Relaxed structures: amorphous SiO2/HfO2 with an oxide layer of 75% Na and 25% La

Each slab has the added oxide between SiO2 below and HfO2 above. Learned potentials melted, quenched and relaxed it. DFT then relaxed only its middle, for up to 12 steps.

A slab (Hf24La2Na6O102Si24), relaxed in r2SCAN:
158
Lattice="10.5 0 0 0 10.5 0 0 0 28" pbc="T T F"
O 2.17 0.05 5.049
O 9.89 1.242 5.008
O 4.675 0.869 5.074
O 7.197 1.579 5.251
O 4.207 8.718 5.411
O 5.341 3.475 5.529
Si 0.76 0.581 5.702
Si 3.661 10.243 5.679
Si 5.706 1.906 5.794
O 4.379 6.017 5.788
O 2.787 3.875 5.891
Si 8.631 1.666 6.002
Si 4.265 4.461 6.243
Si 4.683 7.5 6.401
O 0.191 9.733 6.408
O 1.183 1.843 6.627
O 8.65 3.185 6.591
O 0.354 4.46 6.559
O 6.298 7.531 6.663
Si 1.56 3.396 6.838
O 8.454 5.859 6.966
O 8.646 0.603 7.244
Si 9.352 4.511 7.194
O 3.704 10.429 7.304
O 5.608 1.663 7.411
Si 7.62 7.162 7.55
O 8.622 8.437 7.547
Si 9.533 9.768 7.551
O 3.813 7.754 7.757
O 4.452 4.374 7.868
Si 4.726 0.668 8.334
O 2.054 3.38 8.383
O 9.582 4.357 8.791
O 5.668 9.921 8.806
Si 3.594 3.395 8.942
O 10.108 10.13 9.008
O 3.806 1.738 9.076
O 6.883 7.404 9.084
Si 3.172 7.407 9.2
O 1.702 8.037 9.271
Si 5.884 8.579 9.687
O 3.018 5.901 9.82
O 10.185 6.7 10.04
O 4.418 8.016 10.139
Si 10.08 5.086 10.192
O 4.071 3.52 10.539
Si 9.757 10.386 10.569
Si 0.776 7.989 10.689
O 8.269 0.514 10.813
O 5.626 1.22 10.755
O 1.022 4.564 10.828
O 6.48 9.18 11.1
O 8.889 4.64 11.223
O 9.891 8.864 11.159
O 0.314 0.877 11.265
Si 4.268 2.047 11.322
Si 2.247 5.558 11.295
O 1.855 9.276 11.323
Si 6.795 0.278 11.405
O 2.95 1.161 11.445
Na 8.075 7.359 11.725
O 1.489 6.953 11.778
Si 1.686 0.26 11.935
Na 5.5 4.73 12.458
O 3.296 5.406 12.475
La 4.17 7.896 12.791
O 4.803 2.326 12.859
Si 8.905 4.697 12.869
O 6.712 0.543 13.015
O 5.982 6.924 13.035
O 9.18 6.184 13.32
O 9.925 3.505 13.405
O 1.558 0.174 13.524
O 7.497 4.122 13.51
Si 5.271 1.02 13.769
O 4.247 10.319 13.853
Na 0.628 6.913 14.021
O 2.121 3.082 14.178
Si 0.639 3.329 14.557
Na 7.433 6.513 14.686
O 3.112 8.117 14.815
Na 3.01 4.972 14.851
La 8.076 2.517 14.974
Hf 2.347 9.851 15.118
O 5.807 1.511 15.215
O 0.454 4.821 15.342
O 0.593 8.694 15.312
O 10.39 2.062 15.371
Na 5.148 8.415 16.735
O 3.87 0.093 16.796
O 6.75 6.427 16.84
O 1.305 0.037 16.927
O 6.468 3.45 16.94
O 3.942 6.478 16.986
O 9.148 10.439 17.037
O 9.066 3.391 17.054
O 3.928 3.451 17.064
O 9.523 6.899 17.091
Hf 10.437 8.786 17.102
Hf 5.078 1.776 17.162
O 1.12 3.314 17.339
Hf 10.447 5.014 17.291
Hf 0.064 1.615 17.438
Hf 5.362 5.116 17.503
O 1.588 8.447 18.223
O 6.722 1.37 18.29
O 6.852 8.664 18.293
O 1.53 5.426 18.46
Hf 7.901 6.887 18.473
Hf 2.731 10.339 18.529
Hf 2.614 3.385 18.636
Hf 7.812 3.358 18.617
Hf 2.898 6.928 18.604
Hf 7.925 10.248 18.657
O 1.541 1.517 18.915
O 4.048 1.639 18.988
O 9.225 5.038 19.013
O 6.717 5.112 18.998
O 9.223 1.675 19.063
O 4.021 5.069 19.134
O 9.3 8.645 19.061
O 3.966 8.68 19.081
O 2.856 3.364 20.719
O 8.107 3.357 20.715
O 2.849 6.873 20.723
O 8.101 6.867 20.716
O 2.847 10.37 20.72
O 8.097 10.368 20.714
O 0.134 3.365 20.908
O 5.384 3.365 20.907
O 0.127 6.867 20.915
O 5.376 6.868 20.917
O 0.125 10.368 20.914
O 5.375 10.366 20.916
Hf 4.263 1.617 21.203
Hf 9.513 1.617 21.2
Hf 4.267 5.114 21.204
Hf 9.518 5.113 21.198
Hf 4.26 8.619 21.208
Hf 9.512 8.618 21.201
Hf 1.6 3.365 22.302
Hf 6.851 3.362 22.299
Hf 1.598 6.867 22.305
Hf 6.851 6.865 22.301
Hf 1.596 10.368 22.304
Hf 6.848 10.366 22.301
O 0.449 1.62 22.729
O 2.891 1.618 22.677
O 5.701 1.619 22.728
O 8.141 1.612 22.674
O 0.454 5.114 22.728
O 2.895 5.116 22.673
O 5.707 5.113 22.728
O 8.146 5.111 22.667
O 0.449 8.618 22.728
O 2.889 8.622 22.68
O 5.702 8.616 22.731
O 8.142 8.617 22.671

A slab (Hf24La2Na6O102Si24), relaxed in r2SCAN:
158
Lattice="10.5 0 0 0 10.5 0 0 0 29" pbc="T T F"
O 2.688 8.373 5.456
O 5.634 8.903 5.495
O 8.114 7.74 5.553
O 8.917 5.226 5.788
O 0.233 7.231 5.777
O 9.83 2.774 6
O 2.514 5.866 6.125
O 7.098 3.295 6.204
Si 9.237 6.753 6.215
Si 4.132 8.754 6.157
O 1.936 1.716 6.276
Si 1.753 7.309 6.303
Si 7.04 8.724 6.299
O 4.945 4.82 6.446
O 4.581 2.198 6.465
Si 8.638 3.799 6.501
O 7.721 10.191 6.519
Si 0.407 1.832 6.827
O 3.812 10.216 6.765
O 10.269 0.332 6.872
Si 5.612 3.394 6.869
Si 3.354 1.25 6.977
Si 3.883 5.871 7.021
O 4.424 7.41 7.045
Si 8.854 0.055 7.631
O 9.16 6.843 7.838
O 6.888 8.104 7.821
O 1.863 7.658 7.922
O 8.757 3.938 8.128
O 0.353 2.418 8.366
O 3.043 1.366 8.545
O 8.46 1.379 8.481
O 5.71 3.415 8.473
O 3.432 5.638 8.576
Si 8.254 7.881 8.693
O 9.001 9.326 8.676
Si 9.342 2.672 8.959
Si 2.546 6.866 9.2
Na 2.14 3.816 9.414
O 5.424 1.106 9.776
O 1.346 5.943 9.884
Si 3.824 1.303 9.956
Si 5.632 2.801 9.996
O 7.84 7.402 10.175
O 3.319 7.805 10.16
O 3.955 2.875 10.422
O 9.468 2.843 10.529
O 3.04 0.326 10.934
Na 5.286 8.242 10.946
O 6.597 3.257 11.103
Si 0.813 6.042 11.403
O 10.042 6.988 11.446
Si 8.55 7.649 11.686
Na 9.986 0.132 11.808
O 0.6 4.463 11.835
Si 9.859 3.34 12.032
O 8.466 9.151 12.064
O 2.003 6.607 12.361
O 1.354 9.359 12.424
Si 2.743 10.262 12.409
O 8.694 4.175 12.778
O 7.852 6.618 12.779
O 3.653 8.927 12.801
O 10.423 2.16 12.913
Si 2.233 8.06 13.058
Na 6.189 3.14 13.315
O 2.693 0.981 13.432
Si 8.657 5.549 13.695
O 10.183 5.919 14.101
O 3.883 3.114 14.412
La 1.315 4.039 14.469
O 1.953 7.869 14.59
Si 3.352 1.643 14.804
O 7.876 5.038 15.058
O 8.858 7.88 15.198
O 4.375 0.493 15.291
O 9.889 3.218 15.582
Hf 0.287 7.37 15.636
La 9.491 0.743 15.834
O 2.057 2.022 15.801
O 7.396 2.531 15.891
O 7.396 9.942 15.937
Si 8.421 3.771 15.987
Na 4.508 4.641 15.988
O 6.061 7.891 15.999
O 1.437 5.612 16.087
Si 7.64 8.304 16.156
O 0.542 9.408 16.323
Hf 5.427 9.848 16.537
O 8.398 4.181 17.58
O 10.466 7.064 17.575
O 5.693 0.921 17.731
O 5.725 4.014 17.727
O 8.025 7.921 17.681
O 3.027 0.528 17.781
O 8.421 0.957 17.778
O 3.048 4.184 17.774
Na 6.834 6.003 17.762
Hf 1.951 2.392 17.9
O 2.558 7.671 17.93
Hf 1.598 9.543 18.049
Hf 6.905 2.451 18.122
O 0.504 0.982 18.213
Hf 1.515 5.746 18.197
O 0.556 3.796 18.405
O 5.003 9.165 18.436
O 5.248 6.116 19.238
Hf 4.336 0.659 19.34
Hf 4.445 4.253 19.295
Hf 9.264 7.625 19.257
O 0.109 9.234 19.333
Hf 9.37 0.451 19.413
Hf 9.385 4.373 19.419
Hf 4.029 7.64 19.366
O 2.918 2.302 19.708
O 5.502 2.418 19.693
O 0.121 5.967 19.694
O 8.355 2.485 19.791
O 2.828 5.85 19.824
O 8.105 5.921 19.795
O 8.158 9.424 19.882
O 2.919 9.507 19.88
O 4.071 0.672 21.482
O 9.32 0.674 21.481
O 4.066 4.182 21.479
O 9.317 4.174 21.481
O 4.072 7.674 21.479
O 9.321 7.677 21.479
O 1.544 0.676 21.677
O 6.794 0.674 21.673
O 1.541 4.175 21.676
O 6.791 4.176 21.675
O 1.547 7.677 21.671
O 6.796 7.677 21.678
Hf 2.657 2.426 21.965
Hf 7.908 2.426 21.965
Hf 2.66 5.926 21.963
Hf 7.908 5.926 21.965
Hf 2.663 9.427 21.965
Hf 7.913 9.426 21.966
Hf 0.075 0.673 23.065
Hf 5.328 0.674 23.063
Hf 0.071 4.174 23.065
Hf 5.32 4.176 23.063
Hf 0.078 7.675 23.06
Hf 5.325 7.675 23.065
O 4.031 2.431 23.434
O 9.28 2.426 23.438
O 4.028 5.929 23.439
O 9.281 5.929 23.436
O 4.036 9.425 23.439
O 9.287 9.427 23.439
O 1.221 2.424 23.492
O 6.471 2.424 23.488
O 1.221 5.926 23.486
O 6.47 5.924 23.489
O 1.228 9.424 23.488
O 6.477 9.427 23.49

A slab (Hf24La2Na6O102Si24), relaxed in r2SCAN:
158
Lattice="10.5 0 0 0 10.5 0 0 0 29" pbc="T T F"
O 8.064 9.692 5.402
O 6.904 7.275 5.643
O 8.141 2.042 5.843
O 1.685 6.778 5.913
O 9.667 7.594 5.918
O 1.143 9.414 5.907
O 4.306 6.373 6.04
Si 8.178 8.204 6.107
O 1.596 1.596 6.221
O 2.412 4.269 6.281
Si 8.206 0.493 6.397
Si 0.683 7.931 6.441
O 10.346 3.455 6.596
Si 2.838 5.842 6.567
Si 5.647 7.048 6.696
Si 0.858 0.258 6.789
O 9.749 0.4 6.911
Si 1.409 3.101 6.854
Si 8.802 3.103 6.92
O 8.108 4.556 7.095
O 5.395 8.51 7.425
O 6.993 0.261 7.492
O 7.948 8.412 7.728
O 6.148 6.028 7.844
O 0.767 7.976 8.071
O 2.857 6.079 8.161
Si 6.639 9.309 8.16
O 8.52 2.298 8.317
O 1.36 10.481 8.312
O 1.627 2.932 8.441
Si 7.375 5.182 8.412
Si 0.899 9.18 9.162
O 6.852 3.969 9.346
O 8.314 6.007 9.483
Si 7.646 2.6 9.672
Si 3.025 5.977 9.754
O 9.887 9.29 9.777
O 6.487 9.402 9.754
Si 1.995 3.274 9.943
O 3.183 4.363 10.041
O 6.562 1.466 10.099
O 4.173 6.893 10.343
O 1.542 6.381 10.386
O 1.861 9.184 10.472
O 0.682 3.937 10.653
O 2.311 1.923 10.761
Si 6.656 0.068 10.891
O 8.634 2.646 10.958
Si 8.307 6.222 11.107
Si 9.249 9.116 11.237
O 8.333 0.022 11.433
Si 0.785 5.369 11.396
O 8.245 7.857 11.394
O 7.068 5.446 11.787
O 9.774 5.848 11.759
Si 1.583 9.265 12.093
O 5.702 10.2 12.078
Si 9.038 1.693 12.214
La 4.603 8.054 12.186
O 0.147 1.676 12.271
Si 1.776 1.722 12.285
O 10.453 9.111 12.32
O 4.444 4.726 12.482
O 2.154 0.19 12.707
O 1.713 5.248 12.726
O 2.421 8.162 12.84
Si 6.008 5.014 13.038
O 2.541 2.837 13.188
Si 3.031 4.431 13.311
O 8.268 1.68 13.54
O 5.88 6.559 13.638
O 6.488 3.966 14.074
Na 6.531 0.421 14.246
Na 0.147 7.023 14.309
O 3.353 4.893 14.796
O 6.601 8.729 14.843
Si 5.714 7.384 15.066
O 4.136 7.698 15.115
Na 4.752 3.131 15.399
Na 8.152 3.05 15.356
O 4.949 0.938 15.706
La 2.959 10.164 15.699
O 9.457 8.167 15.766
O 1.61 8.06 15.912
O 0.941 5.256 15.97
O 1.198 0.989 16.082
Hf 2.625 6.363 16.128
O 6.428 6.758 16.362
Hf 7.728 8.422 16.589
O 7.061 2.615 17.303
O 6.882 10.045 17.38
Hf 0.17 8.133 17.459
Hf 5.594 1.133 17.636
O 4.313 2.808 17.629
O 9.856 2.903 17.628
O 3.915 6.236 17.616
O 9.356 6.351 17.638
O 9.385 9.875 17.635
Na 5.69 4.745 17.702
O 4.07 10.014 17.736
Hf 0.363 0.962 17.835
Hf 0.267 4.773 17.797
Na 5.193 8.067 18.046
O 1.429 6.67 18.146
O 1.41 9.596 18.177
O 7.387 8.002 18.716
O 1.969 4.323 18.766
O 1.941 1.404 18.997
Hf 8.171 2.838 18.96
O 7.361 4.677 19.134
O 7.111 1.138 19.349
Hf 3.318 2.905 19.268
Hf 8.199 9.963 19.293
Hf 2.981 6.185 19.386
Hf 8.4 6.34 19.408
Hf 2.985 10.05 19.369
O 9.627 1.073 19.61
O 4.439 1.105 19.675
O 4.334 4.68 19.745
O 9.862 4.765 19.674
O 3.703 8.111 19.721
O 9.782 8.128 19.66
O 1.073 2.893 21.265
O 6.329 2.889 21.273
O 1.078 6.388 21.265
O 6.329 6.383 21.27
O 1.073 9.886 21.264
O 6.323 9.892 21.272
O 3.799 2.889 21.458
O 9.049 2.893 21.469
O 3.801 6.389 21.466
O 9.05 6.392 21.462
O 3.797 9.891 21.467
O 9.043 9.889 21.456
Hf 10.159 1.139 21.745
Hf 10.163 8.142 21.746
Hf 4.914 1.141 21.756
Hf 4.916 4.638 21.753
Hf 10.164 4.643 21.75
Hf 4.912 8.14 21.753
Hf 2.326 2.888 22.849
Hf 7.577 2.89 22.859
Hf 2.325 6.388 22.852
Hf 7.579 6.389 22.854
Hf 2.323 9.889 22.851
Hf 7.577 9.888 22.853
O 1.026 1.139 23.217
O 6.279 1.143 23.232
O 1.028 4.644 23.227
O 6.28 4.639 23.231
O 1.03 8.141 23.221
O 6.282 8.139 23.223
O 3.468 1.143 23.277
O 8.721 1.135 23.273
O 3.47 4.635 23.272
O 8.723 4.644 23.278
O 3.471 8.138 23.277
O 8.724 8.142 23.274

A slab (Hf24La2Na6O102Si24), relaxed in r2SCAN:
158
Lattice="10.5 0 0 0 10.5 0 0 0 29" pbc="T T F"
O 3.106 8.949 5.408
O 0.48 10.253 5.437
O 5.95 8.423 5.56
O 4.925 0.256 5.889
O 8.492 9.428 5.996
O 8.967 1.576 6.138
Si 4.584 9.181 6.086
Si 1.683 9.349 6.131
O 7.892 6.78 6.235
Si 9.61 0.079 6.316
Si 7.364 8.308 6.404
O 0.907 7.991 6.525
O 6.48 2.259 6.652
O 8.209 4.13 6.828
O 10.202 5.732 6.947
Si 5.309 1.259 7.093
Si 8.014 2.541 7.06
Si 8.597 5.654 7.178
O 2.145 10.183 7.443
O 3.987 2.076 7.462
Si 0.682 6.831 7.603
O 4.511 8.769 7.68
O 10.131 0.107 7.873
O 2.105 6.207 7.975
O 7.072 8.589 7.987
Si 1.116 0.447 8.437
O 5.833 0.377 8.356
O 1.533 2.036 8.422
O 8.243 2.182 8.632
Si 5.747 9.278 8.626
Si 3.064 2.583 8.66
O 3.358 4.165 8.727
O 8.265 6.064 8.728
O 0.012 7.313 9.008
Si 2.675 5.5 9.295
O 3.765 6.538 9.822
Si 9.138 6.953 9.764
O 9.479 3.971 9.911
O 1.355 10.426 9.93
Si 8.159 3 10.006
O 6.576 3.462 9.958
O 3.935 2.217 10.06
O 5.257 8.777 10.107
O 1.429 5.176 10.317
O 8.48 8.292 10.335
Si 5.283 2.863 10.797
Si 4.13 7.79 10.776
Si 0.042 4.57 11.007
O 9.537 6.08 11.205
O 2.706 8.501 11.215
O 8.386 2.206 11.377
Si 1.557 9.76 11.403
O 4.822 4.246 11.574
O 5.881 1.632 11.686
Si 8.907 9.023 11.755
O 0.042 9.157 11.755
O 7.956 10.292 11.95
O 4.738 6.956 12.046
O 7.062 5.732 12.118
Si 7.389 1.298 12.312
O 0.321 3.772 12.292
Si 5.47 5.516 12.404
O 2.078 0.188 12.56
Si 8.495 6.283 12.699
Na 2.159 2.548 12.842
Na 2.34 6.691 12.816
O 8.49 7.903 12.854
O 7.441 1.646 13.844
O 5.182 5.177 13.946
O 9.119 5.584 13.915
O 2.46 5.039 14.211
Na 9.086 3.402 14.324
O 3.988 2.799 14.45
Si 3.871 4.383 14.654
O 3.411 7.601 14.781
La 2.757 9.812 14.856
La 5.986 2.051 15.768
Na 9.555 6.724 15.837
Hf 2.28 6.427 15.939
O 4.701 10.304 15.902
O 1.096 0.304 16.009
Na 5.43 7.315 15.955
O 0.988 7.981 15.994
O 7.806 3.592 16.188
O 3.974 4.833 16.207
Na 1.695 2.478 16.434
O 0.96 5.063 16.721
Hf 0.556 9.48 17.373
O 9.203 8.457 17.52
O 3.399 1.429 17.652
O 6.163 8.699 17.744
O 6.339 0.801 17.833
O 5.771 3.4 17.793
O 9.237 5.801 17.804
O 6.064 5.942 17.843
O 3.07 6.556 17.781
O 2.618 9.242 17.84
O 9.52 0.461 17.895
Hf 7.669 4.548 17.877
Hf 4.467 10.106 17.937
Si 0.819 4.659 18.288
Hf 4.295 4.755 18.303
Hf 7.82 9.801 18.282
O 10.363 3.36 18.41
O 2.313 3.906 18.538
O 7.886 3.111 19.302
Hf 9.462 7.15 19.257
O 0.706 8.358 19.255
Hf 9.586 1.817 19.369
Hf 2.802 2.055 19.407
Hf 6.094 2.118 19.413
Hf 6.102 7.315 19.388
Hf 2.668 7.684 19.376
O 4.425 8.597 19.543
O 0.753 5.745 19.556
O 7.857 8.443 19.726
O 4.431 0.709 19.833
O 0.969 1.052 19.779
O 4.408 3.301 19.805
O 7.84 0.643 19.891
O 7.764 5.919 19.877
O 4.37 6.043 19.883
O 2.618 1.855 21.497
O 6.119 1.854 21.5
O 9.619 1.855 21.5
O 2.62 7.106 21.506
O 6.119 7.102 21.503
O 9.622 7.106 21.503
O 2.622 4.579 21.695
O 6.121 4.575 21.697
O 9.622 4.579 21.7
O 2.622 9.827 21.698
O 6.122 9.825 21.694
O 9.62 9.827 21.697
Hf 0.87 0.442 21.981
Hf 4.373 0.44 21.98
Hf 7.872 0.442 21.983
Hf 0.872 5.694 21.987
Hf 4.372 5.693 21.985
Hf 7.872 5.691 21.985
Hf 2.621 3.104 23.082
Hf 6.12 3.103 23.086
Hf 9.621 3.104 23.086
Hf 2.62 8.356 23.09
Hf 6.121 8.355 23.087
Hf 9.62 8.355 23.087
O 0.871 1.809 23.453
O 4.371 1.808 23.451
O 7.872 1.808 23.457
O 0.874 4.249 23.51
O 4.371 4.25 23.51
O 7.87 4.249 23.512
O 0.87 7.06 23.461
O 4.372 7.059 23.459
O 7.871 7.059 23.456
O 0.87 9.503 23.51
O 4.372 9.501 23.511
O 7.869 9.5 23.511

A slab (Hf24La2Na6O102Si24), relaxed in r2SCAN:
158
Lattice="10.5 0 0 0 10.5 0 0 0 29" pbc="T T F"
O 5.563 3.87 5.457
O 8.309 4.967 5.471
O 2.836 3.386 5.691
O 0.028 6.51 5.731
O 0.514 9.245 5.847
O 0.252 3.848 5.955
O 1.137 1.319 6.149
Si 7.028 4.199 6.159
Si 9.777 5.136 6.193
Si 4.324 3.213 6.333
O 6.629 0.207 6.351
O 9.182 0.542 6.37
O 7.637 2.713 6.367
Si 1.472 2.885 6.428
O 4.456 1.588 6.462
O 4.326 9.26 6.511
Si 0.607 7.782 6.561
Si 0.201 0.11 6.682
Si 5.103 0.162 6.903
Si 7.81 1.194 6.867
O 2.194 7.564 6.879
Si 3.623 8.075 7.45
O 6.644 5.121 7.454
O 4.559 6.758 7.663
O 4.365 4.037 7.756
O 9.522 5.233 7.78
O 10.154 7.907 7.884
O 1.792 2.909 8.019
Si 5.218 5.362 8.222
O 0.399 10.289 8.303
O 5.194 0.178 8.511
O 7.838 1.337 8.469
O 3.38 8.829 8.875
Si 10.381 8.952 9.116
Si 9.489 4.741 9.349
O 8.242 3.703 9.543
Si 1.554 2.985 9.598
Si 4.312 9.906 9.593
O 0.231 3.845 9.716
O 5.375 5.612 9.807
O 1.196 8.42 9.82
Si 7.952 2.124 9.866
O 9.113 9.072 10.036
Na 7.655 7.526 10.192
O 2.743 3.87 10.261
O 3.419 0.424 10.41
O 1.284 1.681 10.494
O 9.535 5.866 10.562
O 2.42 6.57 10.584
O 5.348 9.246 10.672
O 6.537 2.28 10.764
O 8.908 1.415 10.969
Si 2.53 5.14 11.245
Si 1.806 8.071 11.26
Si 5.327 5.645 11.436
Si 2.144 0.677 11.454
O 1.444 9.761 11.821
Na 4.931 1 11.921
O 6.592 4.756 11.85
O 5.72 7.118 11.997
Si 6.724 3.194 12.106
O 1.171 4.901 12.141
O 3.95 5.113 12.088
Si 10.348 5.969 12.09
O 3.295 8.268 12.091
Si 4.877 8.512 12.066
Na 9.731 9.449 12.119
O 0.588 7.441 12.201
Si 8.914 1.524 12.643
O 2.818 1.304 12.745
O 8.144 2.989 12.837
O 5.557 2.69 13.141
O 7.874 0.404 13.292
O 10.325 1.426 13.293
O 9.406 5.795 13.315
O 5.266 9.458 13.309
Na 1.429 2.917 13.361
Na 2.779 9.811 13.905
O 5.721 4.949 14.469
Si 5.4 3.37 14.635
Na 8.234 4.563 14.553
La 6.426 10.498 14.916
O 3.927 3.079 15.22
O 6.629 2.636 15.452
O 3.83 7.613 15.511
Hf 5.292 6.335 15.819
O 3.654 0.079 15.914
O 6.828 7.525 15.897
Hf 3.312 1.813 16.646
O 1.331 1.588 17.091
O 5.691 4.684 17.137
La 0.025 8.111 17.14
O 1.276 4.263 17.24
Hf 3.488 8.634 17.207
O 8.677 1.648 17.266
O 8.692 4.213 17.304
O 8.472 9.359 17.326
O 1.667 9.549 17.252
O 5.22 1.843 17.427
O 5.424 9.627 17.38
Hf 6.981 2.854 17.532
Hf 10.377 2.842 17.702
O 2.194 7.051 17.807
Hf 6.84 8.256 17.82
O 4.927 7.112 17.858
O 10.219 6.518 18.643
O 3.278 1.384 18.782
Hf 1.622 5.42 18.755
Hf 1.563 0.269 18.887
Hf 8.674 0.266 18.885
Hf 5.302 5.434 18.935
O 7.196 6.63 18.927
Hf 5.143 0.436 18.953
Hf 8.707 5.314 18.988
O 6.972 1.44 19.106
O 10.389 1.451 19.197
O 3.475 4.627 19.287
O 3.486 9.406 19.293
O 10.398 9.409 19.304
O 6.895 4.089 19.37
O 10.398 4.07 19.424
O 6.939 9.446 19.465
O 1.677 0.083 21.035
O 5.181 0.08 21.035
O 8.68 0.084 21.036
O 1.686 5.333 21.049
O 5.184 5.332 21.049
O 8.687 5.337 21.055
O 1.681 2.806 21.24
O 5.184 2.805 21.237
O 8.683 2.809 21.244
O 1.685 8.053 21.232
O 5.183 8.051 21.233
O 8.684 8.056 21.241
Hf 3.433 3.921 21.529
Hf 6.933 3.923 21.534
Hf 10.434 3.924 21.536
Hf 3.434 9.169 21.515
Hf 6.932 9.169 21.519
Hf 10.435 9.171 21.517
Hf 1.68 1.331 22.623
Hf 5.181 1.331 22.622
Hf 8.68 1.331 22.625
Hf 1.687 6.586 22.63
Hf 5.184 6.585 22.631
Hf 8.686 6.588 22.637
O 3.432 0.038 22.987
O 6.93 0.036 22.991
O 10.428 0.036 22.992
O 3.437 5.29 23.004
O 6.934 5.29 23.009
O 10.441 5.29 23.012
O 3.431 2.479 23.052
O 6.93 2.478 23.056
O 10.431 2.478 23.058
O 3.435 7.735 23.051
O 6.932 7.733 23.052
O 10.438 7.734 23.051

A slab (Hf24La2Na6O102Si24), relaxed in r2SCAN:
158
Lattice="10.5 0 0 0 10.5 0 0 0 28" pbc="T T F"
O 8.124 0.929 5.051
O 7.974 6.078 5.195
O 0.269 1.223 5.323
O 9.106 3.44 5.252
O 7.489 8.835 5.268
O 5.513 0.102 5.364
Si 9.298 1.867 5.689
Si 7.098 10.354 5.713
O 2.879 0.58 5.864
Si 7.268 7.373 5.949
O 4.642 2.486 5.956
Si 8.251 4.642 5.974
O 5.643 7.14 5.988
O 1.047 9.253 6.128
Si 1.318 0.357 6.244
Si 4.408 0.924 6.248
O 6.774 4.021 6.174
O 4.247 4.987 6.211
O 2.831 7.26 6.307
Si 5.257 3.793 6.642
Si 4.265 6.544 6.631
Si 1.547 7.996 7.034
O 7.22 0.104 7.325
O 9.171 1.807 7.309
O 0.276 7.023 7.317
O 9.016 5.047 7.363
O 8.074 7.434 7.382
O 4.71 0.629 7.838
O 1.049 0.831 7.781
Si 9.333 6.546 7.937
O 5.75 8.758 8.141
O 5.366 3.629 8.255
O 4.401 6.579 8.253
O 2.059 8.61 8.442
Si 6.03 10.327 8.379
Si 10.263 1.562 8.462
O 2.837 3.448 8.815
O 0.186 3.015 9.048
Si 5.18 7.654 9.154
Si 4.314 3.498 9.484
O 9.339 6.448 9.549
O 9.612 0.678 9.661
O 6.308 0.181 9.887
Na 7.627 3.213 9.882
Si 1.572 3.304 9.859
O 6.422 6.982 9.913
Si 2.557 8.543 10
O 4.686 2.153 10.243
O 4.164 8.372 10.15
O 4.445 4.679 10.589
O 1.936 7.193 10.59
O 9.97 8.711 10.585
O 1.859 1.99 10.729
O 1.4 4.61 10.755
O 2.275 9.91 10.796
Si 9.541 7.209 10.983
Si 9.66 10.244 11.009
Si 5.532 1.052 11.059
O 6.925 4.801 11.427
Si 6.787 6.453 11.378
Si 1.585 5.99 11.637
Si 1.874 0.701 11.711
O 6.841 1.858 11.663
O 8.129 7.205 11.836
O 8.289 10.198 11.834
O 0.299 0.294 12.017
Si 5.263 4.754 12.025
O 0.007 6.394 11.967
O 4.688 0.242 12.093
O 5.479 6.416 12.364
Si 7.728 0.963 12.746
O 2.516 5.833 12.88
O 4.98 3.742 13.15
O 2.358 1.187 13.156
O 8.94 1.848 13.248
Na 8.208 3.927 13.542
Na 2.834 3.743 13.705
O 6.788 0.399 13.896
Na 3.716 7.529 13.952
Na 7.51 8.798 14.379
La 4.471 0.567 14.452
La 0.324 1.182 14.667
O 2.418 9.473 14.981
O 5.34 8.819 15.258
O 9.42 3.192 15.383
O 9.357 9.855 15.403
Na 7.687 1.526 15.547
O 1.953 2.897 15.611
O 5.525 2.463 15.865
Hf 2.241 9.249 16.839
O 7.394 5.149 16.937
O 7.603 7.914 16.907
O 0.768 0.268 16.965
Hf 9.205 4.057 17.048
O 0.422 5.317 16.99
O 4.047 10.438 17.023
Hf 5.707 8.964 17.128
O 7.246 10.402 17.135
Hf 1.971 3.886 17.221
O 3.959 4.7 17.207
Hf 9.183 9.213 17.215
Hf 5.858 3.709 17.256
O 3.472 7.732 17.447
O 0.565 8.132 17.393
O 7.809 2.693 17.694
O 0.136 2.942 17.997
O 2.503 2.363 18.49
Hf 7.475 6.517 18.532
Hf 4.066 6.216 18.607
Hf 0.278 6.517 18.633
O 5.712 7.517 18.604
Hf 3.98 1.019 18.696
Hf 7.267 1.098 18.697
Hf 0.682 1.195 18.673
O 5.518 2.31 18.699
O 9.252 0.171 18.926
O 9.114 7.708 18.897
O 5.785 5.071 19.115
O 9.195 5.174 19.054
O 2.146 5.451 19.069
O 2.254 10.311 19.13
O 5.665 10.274 19.161
O 0.463 1.041 20.772
O 3.963 1.048 20.768
O 7.463 1.049 20.77
O 0.467 6.291 20.775
O 3.963 6.3 20.773
O 7.462 6.301 20.775
O 0.465 3.765 20.966
O 3.964 3.774 20.969
O 7.467 3.775 20.963
O 0.463 9.015 20.957
O 3.964 9.022 20.97
O 7.463 9.022 20.969
Hf 2.212 10.136 21.25
Hf 2.213 4.887 21.258
Hf 5.715 4.891 21.254
Hf 9.217 4.889 21.257
Hf 5.713 10.139 21.256
Hf 9.214 10.138 21.251
Hf 0.463 2.298 22.357
Hf 3.962 2.301 22.354
Hf 7.464 2.305 22.353
Hf 0.464 7.553 22.355
Hf 3.963 7.551 22.359
Hf 7.463 7.554 22.36
O 2.212 1.006 22.722
O 5.71 1.011 22.725
O 9.212 1.008 22.724
O 2.216 6.258 22.729
O 5.712 6.26 22.728
O 9.214 6.26 22.728
O 2.211 3.447 22.786
O 9.214 3.45 22.783
O 5.716 3.451 22.778
O 2.208 8.7 22.781
O 5.714 8.702 22.787
O 9.217 8.702 22.779
